Relaxed structures from a DFT study of H on O's site in Ta2O5 (C2/c)

They can include metastable forms and reference structures, such as a clean host or a free molecule. Learned potentials proposed many of the starting structures, and made any amorphous part.

A periodic cell (HO49Ta20, charge +1), relaxed in r2SCAN:
70
Lattice="6.4114 -7.3006 0.0282 -7.7548 -2.4335 5.341 -5.068 -7.3006 -5.3974" pbc="T T T"
Ta -0.878 -13.333 -4.129
H -5.403 -6.751 -4.056
Ta -3.527 -6.03 -3.958
Ta -3.665 -10.918 -3.942
O -1.756 -14.946 -3.392
O -1.786 -10.085 -3.374
O 2.055 -11.938 -2.825
O -4.312 -9.442 -2.85
O -7.182 -10.009 -2.581
O -0.782 -7.564 -2.558
O -0.758 -12.449 -2.542
O -3.27 -11.817 -2.024
O 3.126 -9.413 -2.004
O -3.291 -6.955 -2.013
Ta -7.849 -8.507 -1.47
O -6.068 -12.672 -1.37
Ta -1.439 -10.9 -1.437
O -6.075 -7.779 -1.391
Ta -1.434 -6.089 -1.405
Ta -4.283 -13.355 -1.299
Ta 2.112 -10.945 -1.252
O 0.341 -10.228 -1.346
Ta -4.308 -8.475 -1.257
Ta 2.11 -6.085 -1.281
O 0.337 -5.367 -1.342
O -2.464 -14.26 -0.699
O -8.873 -11.834 -0.716
O -2.452 -9.383 -0.697
O 3.964 -6.96 -0.67
O -2.458 -4.533 -0.708
O -4.978 -14.892 -0.182
O -4.964 -10.007 -0.174
O -4.966 -5.143 -0.157
O 1.458 -7.568 -0.137
O 1.443 -2.706 -0.137
O -7.797 -14.363 0.117
O -1.434 -11.888 0.131
O -7.873 -9.466 0.103
O -1.446 -2.17 0.14
O -1.432 -7.04 0.157
O -10.398 -10.08 0.647
O -3.955 -12.528 0.656
O -3.95 -7.654 0.672
O 2.469 -5.211 0.716
O -3.957 -2.793 0.659
Ta -8.521 -10.976 1.218
Ta -8.49 -6.071 1.196
Ta -2.117 -3.677 1.249
O -6.752 -11.682 1.306
O -0.331 -9.251 1.341
Ta -2.114 -8.552 1.27
O -6.74 -6.821 1.311
O -0.34 -4.388 1.346
Ta -4.97 -10.986 1.389
Ta 1.439 -8.547 1.426
Ta -4.966 -6.101 1.416
O -9.554 -7.649 1.939
O -3.134 -10.092 1.985
O -3.128 -5.221 2.001
O -5.649 -9.48 2.504
O 0.793 -7.036 2.541
O -5.646 -4.607 2.531
O -2.11 -7.575 2.826
O -8.526 -5.141 2.782
O -4.625 -2.089 3.344
O -4.617 -6.966 3.367
Ta -2.79 -10.943 3.938
Ta -2.776 -6.07 3.942
O -1.019 -10.232 4.051
Ta -5.647 -3.625 4.089

A periodic cell (HO49Ta20, charge +1), relaxed in r2SCAN:
70
Lattice="6.4114 -7.3006 0.0282 -7.7548 -2.4335 5.341 -5.068 -7.3006 -5.3974" pbc="T T T"
Ta -0.765 -13.407 -4.118
O -5.403 -6.818 -4.075
Ta -3.619 -10.967 -3.978
Ta -3.633 -6.106 -3.97
O -1.794 -14.952 -3.394
O -1.778 -10.076 -3.388
O -4.299 -9.465 -2.874
O 2.096 -11.968 -2.735
O -0.771 -12.436 -2.555
O -7.173 -9.996 -2.58
O -0.758 -7.571 -2.557
O -3.278 -11.823 -2.032
O 3.123 -9.388 -2.008
O -3.258 -6.969 -2.035
Ta -7.834 -8.489 -1.466
O -6.055 -12.635 -1.36
Ta -1.436 -10.932 -1.44
O -6.066 -7.771 -1.395
Ta -1.434 -6.082 -1.446
O 0.337 -5.354 -1.357
Ta -4.276 -13.367 -1.293
O 0.365 -10.318 -1.266
Ta -4.294 -8.492 -1.314
Ta 2.184 -10.891 -1.248
Ta 2.084 -6.123 -1.209
O -2.46 -14.251 -0.706
O -8.862 -11.823 -0.741
O -2.458 -9.377 -0.702
O 3.955 -6.955 -0.676
O -2.503 -4.561 -0.675
O -4.968 -9.983 -0.184
O 1.458 -2.716 -0.165
O -4.975 -14.842 -0.147
O 1.428 -7.611 -0.143
H -4.891 -5.092 -0.068
O -7.853 -14.335 0.1
O -1.479 -11.88 0.133
O -7.846 -9.458 0.101
O -1.431 -7.036 0.129
O -1.469 -2.183 0.11
O -10.362 -10.073 0.623
O -3.97 -7.592 0.632
O -3.951 -12.504 0.671
O 2.457 -5.224 0.684
O -3.971 -2.819 0.679
Ta -8.517 -10.967 1.21
Ta -2.108 -8.537 1.234
O -6.712 -6.73 1.208
Ta -8.553 -6.08 1.218
O -6.743 -11.673 1.315
O -0.325 -4.38 1.328
Ta -2.099 -3.676 1.262
Ta -4.974 -10.941 1.379
O -0.345 -9.246 1.357
Ta 1.437 -8.563 1.46
Ta -4.959 -6.172 1.549
O -3.132 -10.073 1.988
O -9.539 -7.632 1.961
O -3.133 -5.211 1.988
O -5.635 -9.458 2.519
O 0.759 -7.046 2.546
O -5.637 -4.559 2.467
O -2.14 -7.555 2.802
O -8.522 -5.127 2.79
O -4.653 -6.947 3.348
O -4.616 -2.089 3.346
Ta -2.755 -10.911 3.933
Ta -2.733 -6.053 3.944
O -0.992 -10.219 4.038
Ta -5.626 -3.639 4.084

A periodic cell (HO49Ta20, charge +1), relaxed in r2SCAN:
70
Lattice="6.4114 -7.3006 0.0282 -7.7548 -2.4335 5.341 -5.068 -7.3006 -5.3974" pbc="T T T"
Ta -0.749 -13.403 -4.109
Ta -3.612 -10.954 -3.982
O -5.387 -6.812 -4.04
Ta -3.622 -6.068 -4.034
O -1.779 -14.941 -3.383
O -1.775 -10.079 -3.384
O -4.256 -9.422 -2.855
O 2.14 -11.973 -2.773
O -7.17 -9.992 -2.577
O -0.861 -7.551 -2.551
O -0.762 -12.429 -2.546
O -3.279 -11.804 -2.024
O 3.125 -9.402 -1.999
H -3.303 -6.97 -2.004
Ta -7.849 -8.493 -1.465
O -6.069 -12.645 -1.375
Ta -1.424 -10.926 -1.441
O -6.069 -7.778 -1.362
Ta -1.349 -6.008 -1.436
Ta -4.287 -13.331 -1.314
O 0.35 -10.226 -1.341
O 0.382 -5.323 -1.313
Ta 2.113 -10.959 -1.225
Ta -4.369 -8.633 -1.193
Ta 2.171 -6.079 -1.243
O -2.476 -14.256 -0.696
O -8.867 -11.815 -0.719
O -2.466 -9.38 -0.711
O 3.968 -6.954 -0.673
O -2.448 -4.533 -0.699
O -5.003 -14.863 -0.208
O -5.024 -10.079 -0.177
O -4.975 -5.147 -0.158
O 1.448 -2.693 -0.151
O 1.451 -7.568 -0.146
O -7.843 -14.336 0.1
O -1.457 -11.899 0.13
O -7.852 -9.461 0.108
O -1.474 -7.032 0.089
O -1.445 -2.17 0.121
O -10.372 -10.068 0.639
O -3.965 -7.653 0.637
O -3.973 -12.531 0.672
O 2.474 -5.202 0.698
O -3.948 -2.785 0.662
Ta -8.536 -10.962 1.216
Ta -2.107 -8.531 1.241
Ta -8.524 -6.102 1.206
O -0.331 -9.232 1.328
O -6.753 -6.813 1.316
Ta -2.106 -3.67 1.26
O -6.759 -11.676 1.352
Ta 1.446 -8.531 1.428
Ta -4.975 -6.109 1.415
O -0.323 -4.355 1.351
Ta -4.98 -11.02 1.469
O -3.138 -10.076 1.972
O -9.555 -7.665 1.972
O -3.129 -5.207 1.985
O -5.64 -9.464 2.518
O 0.775 -7.024 2.537
O -5.641 -4.597 2.51
O -2.109 -7.55 2.798
O -8.53 -5.14 2.78
O -4.611 -6.956 3.342
O -4.616 -2.082 3.346
Ta -2.759 -10.939 3.928
Ta -2.771 -6.059 3.934
O -0.999 -10.217 4.019
Ta -5.633 -3.628 4.075

A periodic cell (HO119Ta48, charge +1), relaxed in r2SCAN:
168
Lattice="-12.8228 0 -0.0563 -3.7247 7.3006 -10.7666 -3.7247 -7.3006 -10.7666" pbc="T T T"
O -17.824 -0.347 -20.893
O -7.796 0.483 -20.199
O -10.591 -0.35 -19.554
O -13.102 0.264 -19.019
O -15.976 -0.275 -18.743
O -12.082 -2.091 -18.187
O -18.482 0.322 -18.212
Ta -10.241 -1.2 -17.605
Ta -16.648 1.211 -17.634
O -8.465 -0.489 -17.522
O -14.881 1.937 -17.534
Ta -6.694 -1.21 -17.433
Ta -13.105 1.222 -17.448
O -17.673 -2.087 -16.883
O -11.264 0.344 -16.869
O -17.716 2.74 -16.863
O -7.356 -2.694 -16.294
O -13.77 -0.277 -16.329
H -7.288 2.186 -16.204
O -16.648 0.26 -16.056
O -10.243 -2.164 -16.034
O -10.267 2.711 -16.028
O -12.752 -2.783 -15.501
O -6.358 -0.296 -15.493
O -12.752 2.078 -15.492
Ta -17.312 -1.243 -14.951
Ta -10.911 -3.674 -14.921
O -9.101 0.55 -14.911
Ta -10.938 1.21 -14.924
O -15.54 2.924 -14.852
Ta -17.313 3.63 -14.93
O -9.133 -4.374 -14.824
O -15.549 -1.945 -14.841
Ta -13.766 -1.244 -14.761
Ta -13.767 3.643 -14.762
Ta -7.356 -3.676 -14.732
Ta -7.35 1.132 -14.589
O -5.522 -2.772 -14.151
O -11.922 -0.35 -14.184
O -11.926 4.52 -14.182
O -5.52 2.087 -14.147
O -8.027 2.735 -13.663
O -14.442 -4.606 -13.636
O -8.026 -2.163 -13.613
O -14.428 0.269 -13.65
O -14.439 5.136 -13.647
O -17.328 -5.136 -13.378
O -17.345 -0.261 -13.383
O -17.32 4.599 -13.37
O -10.915 -2.707 -13.349
O -10.909 2.157 -13.348
O -7.015 -4.519 -12.784
O -13.424 -2.09 -12.81
O -7.034 0.353 -12.792
O -13.411 2.782 -12.818
O -7.009 5.214 -12.784
Ta -11.585 -6.066 -12.229
Ta -5.169 -3.64 -12.201
O -16.22 -2.926 -12.165
Ta -11.584 -1.212 -12.231
O -9.805 -0.497 -12.151
Ta -5.127 1.249 -12.191
O -16.195 1.957 -12.163
Ta -11.578 3.674 -12.232
Ta -5.17 6.11 -12.2
O -9.808 -5.36 -12.137
Ta -14.444 -3.636 -12.071
Ta -14.415 1.237 -12.084
Ta -8.025 3.674 -12.056
O -9.799 4.373 -12.145
Ta -14.442 6.103 -12.075
Ta -8.033 -6.066 -12.047
Ta -8.052 -1.25 -12.013
O -12.605 -4.522 -11.485
O -6.193 -2.091 -11.464
O -12.598 0.343 -11.496
O -6.184 2.774 -11.479
O -12.597 5.213 -11.493
O -15.118 -0.268 -10.98
O -8.688 2.156 -10.954
O -15.105 4.595 -10.963
O -15.12 -5.12 -10.93
O -8.718 -2.727 -10.929
O -8.699 7.029 -10.935
O -11.59 -7.032 -10.66
O -11.583 -2.169 -10.659
O -11.582 2.701 -10.666
O -5.178 -4.599 -10.631
O -5.168 0.264 -10.638
O -5.175 5.135 -10.638
O -7.689 -5.217 -10.097
O -14.097 -2.774 -10.123
O -7.684 -0.353 -10.105
O -14.089 2.081 -10.132
O -7.685 4.513 -10.115
Ta -12.253 6.059 -9.552
Ta -5.845 -6.108 -9.518
Ta -12.262 -3.672 -9.544
Ta -5.843 -1.242 -9.516
O -10.473 0.492 -9.46
Ta -12.249 1.2 -9.545
Ta -5.84 3.632 -9.521
O -10.479 5.354 -9.46
Ta -15.12 -6.116 -9.38
O -10.485 -4.381 -9.443
O -4.065 -1.945 -9.418
Ta -15.115 -1.22 -9.413
Ta -8.698 1.204 -9.371
O -4.067 2.919 -9.437
Ta -15.112 3.623 -9.399
Ta -8.7 6.06 -9.368
Ta -8.709 -3.69 -9.34
O -13.284 -5.208 -8.795
O -6.857 -2.786 -8.778
O -13.271 -0.35 -8.807
O -6.858 2.084 -8.79
O -13.275 4.52 -8.81
O -9.368 2.701 -8.257
O -9.366 -2.169 -8.247
O -2.954 0.267 -8.223
O -2.969 5.125 -8.229
O -2.984 -4.663 -8.128
O -12.266 -2.699 -7.976
O -12.256 2.164 -7.978
O -5.846 4.596 -7.953
O -5.851 -5.146 -7.945
O -5.842 -0.274 -7.949
O -14.779 -2.091 -7.452
O -8.359 -4.528 -7.412
O -8.35 0.347 -7.425
O -14.767 2.776 -7.447
Ta -12.897 -1.182 -6.866
Ta -12.928 3.668 -6.863
Ta -6.507 -3.638 -6.833
O -11.136 -0.485 -6.764
Ta -6.513 1.236 -6.837
O -11.151 4.371 -6.771
O -4.711 -3.01 -6.664
Ta -9.353 -1.196 -6.68
Ta -2.96 1.233 -6.652
O -4.734 1.937 -6.745
Ta -9.374 3.664 -6.684
Ta -2.893 -3.591 -6.635
O -7.522 -2.083 -6.102
O -13.938 0.342 -6.128
O -7.531 2.779 -6.101
O -10.035 -2.703 -5.568
O -10.04 2.164 -5.563
O -3.622 -0.282 -5.539
O -12.948 -2.181 -5.312
O -6.516 0.271 -5.267
O -12.932 2.701 -5.295
O -2.63 -2.814 -4.692
O -9.025 -0.347 -4.733
O -2.618 2.084 -4.706
Ta -13.595 1.195 -4.179
O -5.41 -1.936 -4.051
Ta -7.185 -1.23 -4.148
O -11.821 0.49 -4.089
Ta -3.636 -1.233 -3.961
Ta -10.044 1.198 -3.994
O -1.79 -0.353 -3.388
O -8.205 2.088 -3.41
O -4.301 0.269 -2.853
O -7.19 -0.267 -2.578
O -9.7 0.344 -2.045
O -12.491 -0.489 -1.401
O -2.465 0.348 -0.701

A periodic cell (HO49Ta20, charge +1), relaxed in HSE06:
70
Lattice="6.4114 -7.3006 0.0282 -7.7548 -2.4335 5.341 -5.068 -7.3006 -5.3974" pbc="T T T"
Ta -0.769 -13.402 -4.124
O -5.403 -6.784 -4.074
Ta -3.618 -10.962 -3.973
Ta -3.629 -6.101 -3.968
O -1.793 -14.944 -3.387
O -1.778 -10.068 -3.382
O -4.286 -9.472 -2.854
O 2.11 -11.971 -2.719
O -0.784 -12.43 -2.575
O -7.187 -9.99 -2.601
O -0.773 -7.562 -2.575
O -3.276 -11.83 -2.037
O 3.123 -9.398 -2.012
O -3.264 -6.977 -2.039
Ta -7.837 -8.496 -1.47
Ta -1.44 -6.087 -1.452
O -6.053 -12.67 -1.362
Ta -1.435 -10.938 -1.444
O -6.066 -7.806 -1.393
O 0.336 -5.39 -1.355
Ta -4.27 -13.372 -1.287
O 0.367 -10.345 -1.269
Ta -4.292 -8.498 -1.306
Ta 2.187 -10.888 -1.248
Ta 2.087 -6.128 -1.206
O -2.458 -14.258 -0.7
O -8.86 -11.829 -0.734
O -2.456 -9.383 -0.696
O 3.956 -6.963 -0.671
O -2.508 -4.564 -0.672
O -4.953 -9.978 -0.161
O -4.958 -14.837 -0.128
O 1.443 -7.603 -0.125
H -4.885 -5.094 -0.056
O 1.472 -2.709 -0.144
O -7.868 -14.341 0.08
O -1.487 -11.888 0.113
O -7.86 -9.464 0.082
O -1.447 -7.04 0.11
O -1.483 -2.189 0.09
O -10.363 -10.068 0.619
O -3.973 -7.583 0.63
O -3.949 -12.497 0.667
O 2.455 -5.217 0.676
O -3.972 -2.811 0.671
Ta -8.52 -10.961 1.207
Ta -2.107 -8.531 1.229
O -6.711 -6.704 1.218
Ta -8.555 -6.073 1.212
O -6.743 -11.64 1.313
O -0.328 -4.346 1.328
Ta -2.104 -3.67 1.255
Ta -4.971 -10.938 1.388
O -0.343 -9.212 1.357
Ta 1.441 -8.556 1.464
Ta -4.96 -6.168 1.555
O -3.13 -10.064 1.992
O -9.539 -7.622 1.966
O -3.135 -5.204 1.994
O -5.621 -9.466 2.538
O -5.623 -4.569 2.49
O 0.775 -7.051 2.565
O -2.152 -7.547 2.782
O -8.533 -5.121 2.77
O -4.655 -6.953 3.333
O -4.618 -2.097 3.34
Ta -2.758 -10.917 3.928
Ta -2.734 -6.06 3.941
O -0.991 -10.253 4.038
Ta -5.622 -3.645 4.09

A periodic cell (HO49Ta20, net moment 1 μB), relaxed in HSE06:
70
Lattice="6.4114 -7.3006 0.0282 -7.7548 -2.4335 5.341 -5.068 -7.3006 -5.3974" pbc="T T T"
Ta -0.777 -13.401 -4.125
O -5.405 -6.778 -4.067
Ta -3.62 -10.944 -3.957
Ta -3.628 -6.102 -3.959
O -1.783 -14.939 -3.384
O -1.763 -10.073 -3.378
O -4.264 -9.467 -2.828
O 2.113 -11.958 -2.731
O -0.782 -12.435 -2.572
O -7.185 -9.987 -2.598
O -0.766 -7.563 -2.572
O -3.277 -11.835 -2.025
O 3.116 -9.398 -2.01
O -3.26 -6.966 -2.029
Ta -7.852 -8.492 -1.469
O -6.073 -12.687 -1.372
Ta -1.438 -10.942 -1.437
O -6.069 -7.812 -1.388
Ta -1.426 -6.086 -1.45
O 0.343 -5.377 -1.363
Ta -4.293 -13.366 -1.283
O 0.369 -10.347 -1.269
Ta -4.29 -8.48 -1.268
Ta 2.189 -10.892 -1.247
Ta 2.116 -6.071 -1.238
O -2.461 -14.255 -0.695
O -8.856 -11.819 -0.727
O -2.438 -9.397 -0.704
O 3.963 -6.959 -0.67
O -2.501 -4.561 -0.675
O -4.957 -9.995 -0.164
H -4.895 -5.164 -0.207
O -4.955 -14.845 -0.127
O 1.469 -7.574 -0.118
O 1.465 -2.688 -0.115
O -7.865 -14.336 0.082
O -1.486 -11.889 0.119
O -7.861 -9.463 0.084
O -1.415 -7.033 0.109
O -1.487 -2.186 0.092
O -10.357 -10.063 0.648
O -3.903 -7.652 0.62
O -3.961 -12.5 0.666
O 2.461 -5.204 0.684
O -3.979 -2.815 0.669
Ta -8.525 -10.962 1.207
Ta -2.129 -8.519 1.228
O -6.74 -6.714 1.242
Ta -8.545 -6.085 1.22
O -6.746 -11.641 1.315
O -0.338 -9.21 1.336
O -0.327 -4.34 1.335
Ta -2.104 -3.664 1.258
Ta -4.972 -10.942 1.392
Ta 1.429 -8.542 1.443
Ta -4.967 -6.103 1.471
O -3.128 -10.075 1.998
O -9.543 -7.626 1.968
O -3.116 -5.202 1.977
O -5.621 -9.473 2.541
O -5.638 -4.577 2.541
O 0.779 -7.05 2.572
O -2.123 -7.553 2.786
O -8.541 -5.119 2.776
O -4.619 -6.972 3.347
O -4.608 -2.078 3.344
Ta -2.757 -10.914 3.926
Ta -2.782 -6.073 3.924
O -1.003 -10.238 4.049
Ta -5.624 -3.63 4.085

A periodic cell (HO49Ta20, charge +1), relaxed in DD-RSH-CAM:
70
Lattice="6.4114 -7.3006 0.0282 -7.7548 -2.4335 5.341 -5.068 -7.3006 -5.3974" pbc="T T T"
Ta -0.774 -13.396 -4.132
O -5.402 -6.749 -4.073
Ta -3.612 -10.957 -3.963
Ta -3.623 -6.094 -3.961
O -1.791 -14.936 -3.381
O -1.776 -10.059 -3.375
O -4.271 -9.482 -2.833
O 2.127 -11.974 -2.708
O -0.799 -12.421 -2.595
O -7.204 -9.983 -2.621
O -0.79 -7.551 -2.593
O -3.276 -11.839 -2.042
O 3.124 -9.401 -2.021
O -3.268 -6.984 -2.046
Ta -1.438 -10.944 -1.452
Ta -7.843 -8.503 -1.478
Ta -1.45 -6.091 -1.459
O -6.052 -12.704 -1.363
O -6.067 -7.842 -1.393
O 0.333 -5.427 -1.351
Ta -4.261 -13.378 -1.279
Ta 2.193 -10.882 -1.254
O 0.369 -10.376 -1.273
Ta -4.285 -8.503 -1.296
Ta 2.092 -6.135 -1.197
O -2.455 -14.267 -0.694
O -8.857 -11.838 -0.727
O -2.453 -9.392 -0.688
O 3.958 -6.973 -0.662
O -2.513 -4.568 -0.668
O -4.941 -14.828 -0.111
O -4.937 -9.969 -0.142
O 1.458 -7.595 -0.106
O 1.487 -2.701 -0.124
H -4.88 -5.087 -0.047
O -7.882 -14.35 0.062
O -1.5 -11.897 0.093
O -7.875 -9.474 0.063
O -1.464 -7.048 0.092
O -1.499 -2.198 0.071
O -10.364 -10.059 0.613
O -3.976 -7.575 0.628
O -3.947 -12.488 0.661
O 2.453 -5.21 0.671
O -3.976 -2.804 0.659
Ta -8.526 -10.955 1.2
Ta -2.111 -8.525 1.222
O -6.711 -6.676 1.226
Ta -8.558 -6.068 1.204
Ta -2.112 -3.666 1.246
O -6.743 -11.603 1.31
O -0.329 -4.312 1.328
Ta -4.963 -10.932 1.396
O -0.343 -9.18 1.357
Ta 1.446 -8.551 1.471
Ta -4.959 -6.172 1.568
O -3.126 -10.055 1.999
O -9.537 -7.612 1.973
O -3.138 -5.198 2
O -5.608 -4.583 2.514
O -5.606 -9.475 2.558
O 0.791 -7.061 2.585
O -2.167 -7.537 2.765
O -8.547 -5.112 2.752
O -4.655 -6.963 3.33
O -4.62 -2.107 3.332
Ta -2.762 -10.922 3.921
Ta -2.738 -6.065 3.935
O -0.991 -10.287 4.039
Ta -5.617 -3.65 4.101

A periodic cell (HO49Ta20, net moment 1 μB), relaxed in DD-RSH-CAM:
70
Lattice="6.4114 -7.3006 0.0282 -7.7548 -2.4335 5.341 -5.068 -7.3006 -5.3974" pbc="T T T"
Ta -0.779 -13.395 -4.132
O -5.404 -6.745 -4.066
Ta -3.624 -6.096 -3.952
Ta -3.617 -10.942 -3.949
O -1.78 -14.93 -3.377
O -1.762 -10.063 -3.371
O -4.249 -9.479 -2.809
O 2.13 -11.959 -2.722
O -0.796 -12.424 -2.591
O -7.203 -9.979 -2.62
O -0.781 -7.55 -2.591
O -3.277 -11.843 -2.031
O 3.116 -9.403 -2.018
O -3.262 -6.973 -2.037
Ta -7.856 -8.497 -1.477
Ta -1.433 -6.089 -1.456
O -6.071 -12.719 -1.373
Ta -1.439 -10.947 -1.445
O -6.069 -7.848 -1.386
O 0.342 -5.412 -1.359
Ta -4.287 -13.371 -1.274
O 0.37 -10.374 -1.274
Ta -4.284 -8.485 -1.263
Ta 2.189 -10.896 -1.245
Ta 2.12 -6.078 -1.228
O -2.459 -14.264 -0.689
O -8.857 -11.828 -0.719
O -2.435 -9.406 -0.7
O 3.964 -6.967 -0.662
O -2.503 -4.565 -0.672
H -4.893 -5.165 -0.192
O -4.938 -14.837 -0.11
O -4.941 -9.985 -0.147
O 1.484 -7.567 -0.099
O 1.479 -2.679 -0.093
O -7.878 -14.345 0.064
O -1.501 -11.898 0.1
O -7.876 -9.472 0.064
O -1.429 -7.042 0.09
O -1.504 -2.196 0.071
O -10.357 -10.053 0.644
O -3.894 -7.655 0.608
O -3.963 -12.49 0.659
O 2.46 -5.197 0.678
O -3.981 -2.808 0.659
Ta -8.528 -10.957 1.201
Ta -2.131 -8.516 1.22
Ta -8.55 -6.079 1.211
Ta -2.112 -3.663 1.249
O -6.745 -11.605 1.314
O -0.334 -9.178 1.335
O -6.75 -6.685 1.255
O -0.33 -4.306 1.334
Ta -4.966 -10.935 1.397
Ta 1.435 -8.537 1.451
Ta -4.964 -6.108 1.472
O -3.125 -10.065 2.004
O -9.542 -7.617 1.976
O -3.118 -5.195 1.988
O -5.605 -9.481 2.56
O 0.795 -7.058 2.59
O -5.629 -4.587 2.57
O -2.139 -7.543 2.767
O -8.558 -5.108 2.757
O -4.619 -6.98 3.348
O -4.609 -2.088 3.336
Ta -2.759 -10.916 3.92
Ta -2.782 -6.076 3.922
O -1.003 -10.268 4.051
Ta -5.621 -3.633 4.097
